Relaxed structures from a DFT study of these cases:
- cleavage on the (10-10) plane of Al2O3 (R-3c); corundum-type structure
- the (10-10) surface of Al2O3 (R-3c); corundum-type structure, cut between atomic planes 1.15 Å apart, with O outermost on both sides

They can include metastable forms, forms that only their symmetry keeps from distorting, and reference structures, such as a clean host or a free molecule. Many lattices were held, and may come from another functional. Learned potentials proposed many of the starting structures, and made any amorphous part.

A slab (36 Al and 54 O atoms), relaxed in r2SCAN with the first 20 atoms held:
90
Lattice="4.7554 0 0 0 12.9858 0 0 0 25.1" pbc="T T F"
O 0.728 1.082 11.741
O 4.027 7.575 11.741
Al 2.378 0.24 11.852
Al 2.378 4.089 11.852
O 0.921 5.411 11.852
Al 2.378 6.733 11.852
Al 2.378 10.581 11.852
O 3.834 11.904 11.852
O 4.027 3.246 11.964
O 0.728 9.739 11.964
O 3.106 5.411 13.114
O 1.649 11.904 13.114
Al 0 1.924 13.225
O 1.456 3.246 13.225
Al 0 4.569 13.225
Al 0 8.417 13.225
O 3.299 9.739 13.225
Al 0 11.061 13.225
O 3.106 1.082 13.337
O 1.649 7.575 13.337
O 0.874 9.55 6.108
O 3.431 7.388 6.177
O 0.699 5.452 6.505
Al 2.352 8.805 6.509
Al 2.256 6.152 6.714
O 3.386 1.062 7.454
Al 0.201 10.32 7.527
Al 4.65 6.741 7.65
O 1.178 11.839 7.614
O 1.563 7.57 7.705
O 3.211 9.838 7.674
O 3.341 5.296 7.761
O 1.629 3.257 7.903
Al 0.135 4.161 7.854
Al 4.723 0.143 7.955
Al 2.495 1.851 8.763
O 0.763 5.45 9.031
Al 2.318 11.167 9.01
O 3.874 3.236 9.08
O 3.98 7.594 9.146
O 0.974 9.702 9.07
O 3.929 11.926 9.058
O 0.849 1.047 9.211
Al 2.378 4.437 9.181
Al 2.353 8.414 9.216
O 3.11 9.722 10.344
O 3.333 1.089 10.444
O 1.643 3.278 10.427
Al 0.041 2.397 10.463
Al 0.007 6.229 10.499
O 1.422 7.582 10.507
Al 4.746 8.908 10.487
Al 4.737 12.758 10.517
O 3.115 5.427 10.577
O 1.622 11.878 10.588
O 4.018 3.23 14.5
O 0.756 9.765 14.49
O 0.956 1.075 14.57
Al 2.371 2.428 14.579
Al 2.337 6.26 14.615
O 3.8 7.568 14.633
Al 2.396 8.885 14.561
Al 2.387 12.735 14.591
O 0.734 5.379 14.651
O 4.024 11.921 14.733
Al 0.025 0.243 15.861
O 3.153 1.063 15.932
Al 0 4.22 15.896
O 1.529 7.61 15.867
O 1.615 3.207 16.047
O 3.259 5.421 15.998
O 3.204 9.717 16.02
O 1.404 11.941 16.007
Al 0.06 10.476 16.067
Al 4.638 6.806 16.314
Al 2.41 8.514 17.123
Al 2.243 4.496 17.223
O 0.749 5.4 17.175
O 3.792 3.361 17.317
O 0.815 1.087 17.373
Al 2.483 1.916 17.428
O 3.922 11.805 17.404
O 1.2 9.804 17.463
O 3.747 7.595 17.624
Al 2.177 11.323 17.55
Al 0.121 2.506 18.363
O 1.679 3.205 18.573
Al 0.025 12.838 18.569
O 3.702 1.269 18.901
O 1.504 12.093 18.97

A slab (36 Al and 54 O atoms), relaxed in r2SCAN with the first 20 atoms held:
90
Lattice="4.7554 0 0 0 12.9858 0 0 0 24.9" pbc="T T F"
O 0.728 1.082 11.63
O 4.027 7.575 11.63
Al 2.378 0.24 11.741
Al 2.378 4.089 11.741
O 0.921 5.411 11.741
Al 2.378 6.733 11.741
Al 2.378 10.581 11.741
O 3.834 11.904 11.741
O 4.027 3.246 11.852
O 0.728 9.739 11.852
O 3.106 5.411 13.002
O 1.649 11.904 13.002
Al 0 1.924 13.114
O 1.456 3.246 13.114
Al 0 4.569 13.114
Al 0 8.417 13.114
O 3.299 9.739 13.114
Al 0 11.061 13.114
O 3.106 1.082 13.225
O 1.649 7.575 13.225
O 4.672 3.455 5.992
O 1.167 0.792 6.069
Al 1.282 2.495 6.223
O 4.002 11.87 6.416
Al 2.501 12.716 6.626
O 1.315 7.591 7.338
O 3.253 1.076 7.53
Al 0.049 0.15 7.618
O 3.479 5.405 7.561
O 1.416 11.777 7.647
O 1.707 3.265 7.734
Al 4.699 4.077 7.663
Al 4.604 10.612 7.719
Al 4.703 6.714 7.815
O 3.113 9.709 7.806
Al 2.223 8.345 8.669
O 0.789 5.386 8.84
Al 2.446 4.629 8.947
O 3.999 11.91 8.931
O 0.802 1.075 9.038
Al 2.458 1.928 8.973
O 3.863 3.235 9.006
O 0.865 9.72 8.977
O 3.886 7.549 9.128
Al 2.364 10.928 9.064
O 1.673 3.245 10.241
O 1.409 7.548 10.309
O 3.092 9.762 10.32
O 3.336 1.089 10.367
Al 0.042 2.395 10.379
Al 0.004 6.27 10.407
Al 4.694 8.901 10.36
Al 4.75 12.726 10.39
O 3.127 5.399 10.479
O 1.639 11.909 10.474
Al 2.374 2.387 14.448
O 4.006 3.258 14.376
O 0.739 9.734 14.381
O 0.969 1.109 14.546
Al 2.336 6.262 14.476
O 3.797 7.568 14.488
Al 2.383 8.917 14.465
O 4.041 11.88 14.535
Al 2.439 12.742 14.495
O 0.705 5.412 14.614
O 3.247 1.109 15.727
O 3.271 5.422 15.849
O 1.576 7.582 15.817
Al 0.014 10.715 15.791
Al 4.687 4.029 15.908
Al 4.675 6.729 15.882
O 3.135 9.733 15.923
O 1.512 11.923 15.878
O 1.589 3.271 16.015
Al 0.155 0.312 16.186
Al 2.431 1.943 17.04
O 4.021 11.933 17.048
O 0.67 5.392 17.121
Al 2.529 11.031 17.136
Al 2.434 4.58 17.192
Al 2.328 8.507 17.237
O 0.962 9.866 17.208
O 3.655 3.252 17.294
O 3.881 7.581 17.325
O 1.063 1.066 17.517
Al 4.633 8.927 18.228
O 3.131 9.773 18.439
Al 1.095 6.162 18.632
O 1.211 7.866 18.786
O 2.461 5.202 18.863

A slab (36 Al and 54 O atoms), relaxed in r2SCAN with the first 20 atoms held:
90
Lattice="4.7554 0 0 0 12.9858 0 0 0 25.1" pbc="T T F"
O 0.728 1.082 11.741
O 4.027 7.575 11.741
Al 2.378 0.24 11.852
Al 2.378 4.089 11.852
O 0.921 5.411 11.852
Al 2.378 6.733 11.852
Al 2.378 10.581 11.852
O 3.834 11.904 11.852
O 4.027 3.246 11.964
O 0.728 9.739 11.964
O 3.106 5.411 13.114
O 1.649 11.904 13.114
Al 0 1.924 13.225
O 1.456 3.246 13.225
Al 0 4.569 13.225
Al 0 8.417 13.225
O 3.299 9.739 13.225
Al 0 11.061 13.225
O 3.106 1.082 13.337
O 1.649 7.575 13.337
O 0.084 9.96 6.1
O 3.586 7.289 6.183
Al 3.48 8.993 6.332
O 0.752 5.377 6.528
Al 2.253 6.226 6.738
O 3.441 1.097 7.45
O 1.499 7.567 7.645
Al 4.705 6.642 7.733
O 1.28 11.898 7.675
Al 0.152 4.12 7.83
O 3.337 5.284 7.757
O 3.05 9.754 7.845
Al 0.058 10.572 7.776
Al 0.053 0.221 7.927
O 1.643 3.216 7.918
Al 2.532 1.853 8.78
O 0.755 5.415 9.045
O 3.968 11.878 8.952
O 3.89 3.226 9.088
Al 2.298 8.42 9.085
O 0.894 9.727 9.117
Al 2.311 11.121 9.059
O 0.869 1.056 9.241
Al 2.391 4.435 9.175
O 3.953 7.567 9.151
O 3.347 1.055 10.421
O 1.663 3.269 10.432
O 3.083 9.738 10.353
Al 0.061 2.408 10.471
Al 0.005 6.233 10.503
O 1.419 7.582 10.479
Al 4.714 8.888 10.49
Al 4.752 12.764 10.519
O 3.117 5.416 10.585
O 1.629 11.892 10.591
O 4.016 3.241 14.492
O 0.749 9.751 14.487
O 0.958 1.075 14.599
Al 2.373 2.424 14.575
O 0.715 5.388 14.646
Al 2.317 6.249 14.607
Al 2.381 8.879 14.559
Al 2.419 12.755 14.587
O 3.786 7.602 14.656
O 4.05 11.905 14.725
O 1.509 7.601 15.837
O 3.18 1.091 15.926
Al 4.742 4.223 15.903
Al 0.08 0.237 15.993
O 1.622 3.242 16.033
O 3.244 5.431 15.99
Al 0.067 10.522 16.019
O 1.483 11.916 15.96
O 3.165 9.765 16.126
Al 4.601 6.804 16.297
Al 2.226 4.538 17.247
O 0.735 5.441 17.16
Al 2.324 8.437 17.15
O 4.083 11.889 17.233
Al 2.428 2.016 17.345
O 3.796 3.374 17.321
Al 2.32 11.071 17.302
O 0.879 1.09 17.432
O 1.098 9.744 17.403
O 3.692 7.561 17.628
Al 0.124 2.431 18.339
O 1.625 3.28 18.55
Al 3.653 12.65 18.746
O 3.547 1.369 18.894
O 2.293 11.683 18.977

A slab (36 Al and 54 O atoms), relaxed in r2SCAN with the first 30 atoms held:
90
Lattice="4.7554 0 0 0 12.9858 0 0 0 23.7" pbc="T T F"
O 1.649 3.247 10.368
O 3.106 9.74 10.368
O 3.299 1.082 10.48
Al 0 2.405 10.48
Al 0 6.253 10.48
O 1.456 7.575 10.48
Al 0 8.897 10.48
Al 0 12.746 10.48
O 3.106 5.411 10.591
O 1.649 11.904 10.591
O 0.728 1.082 11.741
O 4.027 7.575 11.741
Al 2.378 0.24 11.852
Al 2.378 4.089 11.852
O 0.921 5.411 11.852
Al 2.378 6.733 11.852
Al 2.378 10.582 11.852
O 3.834 11.904 11.852
O 4.027 3.247 11.964
O 0.728 9.74 11.964
O 3.106 5.411 13.114
O 1.649 11.904 13.114
Al 0 1.925 13.225
O 1.456 3.247 13.225
Al 0 4.569 13.225
Al 0 8.417 13.225
O 3.299 9.74 13.225
Al 0 11.062 13.225
O 3.106 1.082 13.337
O 1.649 7.575 13.337
O 1.351 0.963 6.121
O 3.787 3.276 6.125
O 3.404 7.456 6.121
O 0.969 9.769 6.125
Al 2.423 2.357 6.529
O 0.701 5.502 6.479
Al 2.333 8.85 6.529
O 4.054 11.995 6.479
Al 2.257 6.217 6.635
Al 2.499 12.71 6.635
Al 4.662 4.052 7.455
Al 0.093 10.545 7.455
Al 0.075 0.2 7.721
O 3.225 1.108 7.675
Al 4.68 6.693 7.721
O 1.53 7.601 7.675
O 1.544 3.228 7.81
O 3.28 5.391 7.779
O 3.211 9.721 7.81
O 1.475 11.884 7.779
O 0.725 5.437 9.013
O 4.03 11.93 9.013
O 3.799 3.246 9.079
Al 2.329 4.554 9.133
O 0.956 9.739 9.079
Al 2.427 11.047 9.133
O 0.771 1.083 9.199
Al 2.402 1.94 9.155
O 3.984 7.575 9.199
Al 2.353 8.433 9.155
O 3.984 3.246 14.506
O 0.771 9.739 14.506
O 0.956 1.083 14.626
Al 2.353 2.389 14.55
Al 2.329 6.268 14.572
O 3.799 7.576 14.626
Al 2.402 8.882 14.55
Al 2.427 12.761 14.572
O 0.725 5.385 14.692
O 4.03 11.878 14.692
O 3.211 1.101 15.895
O 3.28 5.431 15.925
O 1.544 7.594 15.895
O 1.475 11.924 15.925
O 1.53 3.221 16.03
Al 4.68 4.129 15.984
O 3.225 9.714 16.03
Al 0.075 10.621 15.984
Al 0.093 0.277 16.25
Al 4.662 6.77 16.25
Al 2.257 4.605 17.07
Al 2.499 11.098 17.07
Al 2.333 1.972 17.176
O 0.701 5.32 17.226
Al 2.423 8.465 17.176
O 4.054 11.813 17.226
O 0.969 1.053 17.58
O 3.404 3.366 17.584
O 3.787 7.546 17.58
O 1.351 9.859 17.584
